Relaxed structures: YIn4

In YIn4, every Y atom was replaced by Sc, Gd or Lu. Each began in the structure of YIn4, and the atoms and the lattice relaxed within its symmetry.

YIn4 (P21/m), relaxed in PBEsol (our DFT code):
{"group": "P2_1/m", "cell": {"a": 4.436, "b": 4.531, "c": 12.234, "beta": 100.23}, "sites": [["In", "2e", 0.0474, 0.75, 0.5936], ["In", "2e", 0.1577, 0.25, 0.8132], ["In", "2e", 0.2493, 0.75, 0.9987], ["In", "2e", 0.4468, 0.75, 0.3986], ["Y", "2e", 0.3525, 0.25, 0.2071]]}

YIn4 (P21/m), relaxed in rev-vdW-DF2 (CP2K):
{"group": "P2_1/m", "cell": {"a": 4.495, "b": 4.606, "c": 12.438, "beta": 100.12}, "sites": [["In", "2e", 0.0476, 0.75, 0.5939], ["In", "2e", 0.1577, 0.25, 0.8128], ["In", "2e", 0.2493, 0.75, 0.9985], ["In", "2e", 0.4455, 0.75, 0.3972], ["Y", "2e", 0.3517, 0.25, 0.2063]]}

ScIn4 (P21/m), relaxed in PBEsol (our DFT code):
{"group": "P2_1/m", "cell": {"a": 4.359, "b": 4.404, "c": 12.024, "beta": 99.25}, "sites": [["In", "2e", 0.0694, 0.75, 0.5991], ["In", "2e", 0.1678, 0.25, 0.8091], ["In", "2e", 0.249, 0.75, 0.9985], ["In", "2e", 0.4189, 0.75, 0.3892], ["Sc", "2e", 0.3366, 0.25, 0.2035]]}

ScIn4 (P21/m), held on the lattice of YIn4, relaxed in PBEsol (our DFT code):
{"group": "P2_1/m", "cell": {"a": 4.436, "b": 4.531, "c": 12.234, "beta": 100.23}, "sites": [["In", "2e", 0.0553, 0.75, 0.598], ["In", "2e", 0.1613, 0.25, 0.8101], ["In", "2e", 0.248, 0.75, 0.9978], ["In", "2e", 0.4345, 0.75, 0.3885], ["Sc", "2e", 0.3453, 0.25, 0.2036]]}
